Relaxed surfaces of BaThSc2GeIrN (P4/nmm)

Miller indices refer to the conventional cell with roughly a = 4.3 Å, c = 16.2 Å. A slab's termination, or an adsorbate's site, needn't be the most stable one. Unless it was free, the lattice is the bulk crystal's, which may come from another functional.

A (001) slab (2 Ba, 2 Ge, 2 Ir, 2 N, 4 Sc and 2 Th atoms), relaxed in r2SCAN:
14
Lattice="4.4319 0 0 0 4.4319 0 0 0 28.9417" pbc="T T F"
Ba 3.324 3.324 7.903
Ge 1.108 1.108 9.015
Sc 3.324 1.108 10.83
Sc 1.108 3.324 10.83
N 3.324 3.324 10.963
Ir 1.108 1.108 12.855
Th 3.324 3.324 13.38
Th 1.108 1.108 15.562
Ir 3.324 3.324 16.087
N 1.108 1.108 17.978
Sc 3.324 1.108 18.112
Sc 1.108 3.324 18.112
Ge 3.324 3.324 19.926
Ba 1.108 1.108 21.038

A (001) slab with Ba2 beyond the crystal's formula (6 Ba, 4 Ge, 4 Ir, 4 N, 8 Sc and 4 Th atoms), relaxed in r2SCAN:
30
Lattice="4.4319 0 0 0 8.8637 0 0 0 34.5144" pbc="T T F"
Ba 1.108 3.324 8.275
Ba 3.324 0.952 10.689
Ba 3.324 5.695 10.69
Ge 1.108 3.323 11.676
Ge 1.108 7.756 11.906
Sc 3.324 3.326 13.545
Sc 1.108 1.133 13.617
Sc 1.108 5.515 13.621
N 3.324 5.515 13.744
Sc 3.324 7.753 13.686
N 3.324 1.132 13.751
Ir 1.108 3.32 15.641
Ir 1.108 7.759 15.633
Th 3.324 1.134 16.161
Th 3.324 5.514 16.173
Th 1.108 7.781 18.341
Th 1.108 3.298 18.353
Ir 3.324 1.112 18.873
Ir 3.324 5.536 18.881
N 1.108 3.299 20.764
Sc 1.108 5.543 20.828
N 1.108 7.781 20.771
Sc 3.324 3.299 20.898
Sc 3.324 7.781 20.894
Sc 1.108 1.106 20.969
Ge 3.324 5.54 22.608
Ge 3.324 1.109 22.839
Ba 1.108 3.48 23.826
Ba 1.108 7.601 23.824
Ba 3.324 1.108 26.239

A (001) slab with Ba2 beyond the crystal's formula (4 Ba, 2 Ge, 2 Ir, 2 N, 4 Sc and 2 Th atoms), relaxed in r2SCAN:
16
Lattice="4.4319 0 0 0 4.4319 0 0 0 34.5144" pbc="T T F"
Ba 1.108 1.108 7.933
Ba 3.324 3.324 10.717
Ge 1.108 1.108 11.774
Sc 3.324 1.108 13.622
Sc 1.108 3.324 13.622
N 3.324 3.324 13.77
Ir 1.108 1.108 15.641
Th 3.324 3.324 16.171
Th 1.108 1.108 18.343
Ir 3.324 3.324 18.873
N 1.108 1.108 20.744
Sc 3.324 1.108 20.892
Sc 1.108 3.324 20.892
Ge 3.324 3.324 22.74
Ba 1.108 1.108 23.797
Ba 3.324 3.324 26.581
